Relaxed point defects in Y4Rh3Pt9 (R-3)

Each is one defect in a periodic cell, named by the atoms that it adds and removes. Nearby atoms may have rearranged, and its site needn't be the most stable one. Unless it was free, the lattice is the bulk crystal's, which may come from another functional.

One interstitial B atom (BPt27Rh9Y12), relaxed in r2SCAN with the lattice free:
49
Lattice="-5.3501 -9.2699 0.0145 -10.7013 0.0005 0.2003 -5.1853 -3.1712 -8.7815" pbc="T T T"
Y -7.921 -7.805 -8.737
Pt -7.714 -4.885 -8.684
Y -10.204 -3.416 -8.669
Y -5.296 -3.274 -8.718
Pt -10.276 -9.609 -8.634
B -19.323 -10.554 -7.47
Pt -14.836 -10.226 -6.59
Rh -7.914 -3.159 -6.584
Pt -12.093 -10.004 -6.478
Pt -10.733 -7.719 -6.476
Pt -9.271 -5.426 -6.51
Pt -12.003 -5.326 -6.507
Pt -17.513 -9.951 -6.385
Pt -6.602 -5.424 -6.357
Pt -13.559 -3.116 -6.37
Pt -16.001 -7.804 -6.311
Rh -14.635 -5.49 -6.345
Rh -9.544 -9.972 -6.03
Y -10.698 -3.115 -5.069
Y -13.322 -7.769 -5.021
Y -8.003 -7.741 -4.958
Y -5.354 -3.144 -4.966
Rh -10.643 -6.153 -4.372
Pt -8.057 -1.646 -4.392
Pt -15.926 -6.253 -4.097
Pt -13.205 -1.679 -4.053
Y -7.99 -4.678 -3.629
Y -16.017 -9.31 -3.468
Y -10.66 -9.333 -3.471
Y -13.334 -4.681 -3.483
Rh -13.335 -9.333 -2.261
Pt -11.958 -7.026 -2.288
Pt -9.242 -6.957 -2.214
Pt -10.667 -4.663 -2.199
Pt -9.383 -2.358 -2.205
Pt -7.924 -9.318 -2.119
Rh -6.596 -7.039 -2.124
Pt -5.333 -4.712 -2.086
Pt -6.675 -2.395 -2.138
Pt -3.981 -2.413 -2.115
Pt -14.603 -7.05 -1.962
Rh -11.973 -2.429 -1.858
Pt -12.811 -8.072 -0.044
Pt -8.006 -7.717 0.043
Rh -11.009 -6.01 0.122
Y -7.829 -4.74 0.06
Pt -10.322 -3.351 0.149
Rh -5.39 -3.145 0.065
Pt -8.279 -1.45 0.101
